Relaxed crystal structures

Ga2V4O9 (P-3c1), relaxed in r2SCAN:
{"group": "P-3c1", "cell": {"a": 4.981, "c": 13.856}, "sites": [["Ga", "4d", "1/3", "2/3", 0.0219], ["V", "4d", "1/3", "2/3", 0.3193], ["V", "4c", 0, 0, 0.3487], ["O", "6f", 0.3117, 0, 0.25], ["O", "12g", 0.3613, 0.3354, 0.0817]]}

Al2V4O9 (P321), relaxed in r2SCAN:
{"group": "P321", "cell": {"a": 4.875, "c": 13.782}, "sites": [["Al", "2c", 0, 0, 0.0952], ["Al", "2d", "1/3", "2/3", 0.0598], ["V", "2d", "1/3", "2/3", 0.2559], ["V", "2d", "1/3", "2/3", 0.7719], ["V", "2d", "1/3", "2/3", 0.5747], ["V", "2c", 0, 0, 0.4025], ["O", "3e", 0.3066, 0, 0], ["O", "3f", 0.6848, 0, 0.5], ["O", "6g", 0.3533, 0.3199, 0.8445], ["O", "6g", 0.6463, 0.6661, 0.6724]]}
